Relaxed structures: VPd4Au3

In VPd4Au3, every V atom was replaced by Nb, Mo or Ta. Each began in the structure of VPd4Au3, and the atoms and the lattice relaxed within its symmetry.

NbPd4Au3 (I4/mmm), relaxed in PBEsol (VASP):
{"group": "I4/mmm", "cell": {"a": 4.005, "c": 15.668}, "sites": [["Au", "2b", 0, 0, 0.5], ["Au", "4e", 0, 0, 0.2541], ["Nb", "2a", 0, 0, 0], ["Pd", "8g", 0, 0.5, 0.1194]]}

TaPd4Au3 (I4/mmm), relaxed in PBEsol (VASP):
{"group": "I4/mmm", "cell": {"a": 4.004, "c": 15.679}, "sites": [["Au", "2b", 0, 0, 0.5], ["Au", "4e", 0, 0, 0.2546], ["Pd", "8g", 0, 0.5, 0.1189], ["Ta", "2a", 0, 0, 0]]}
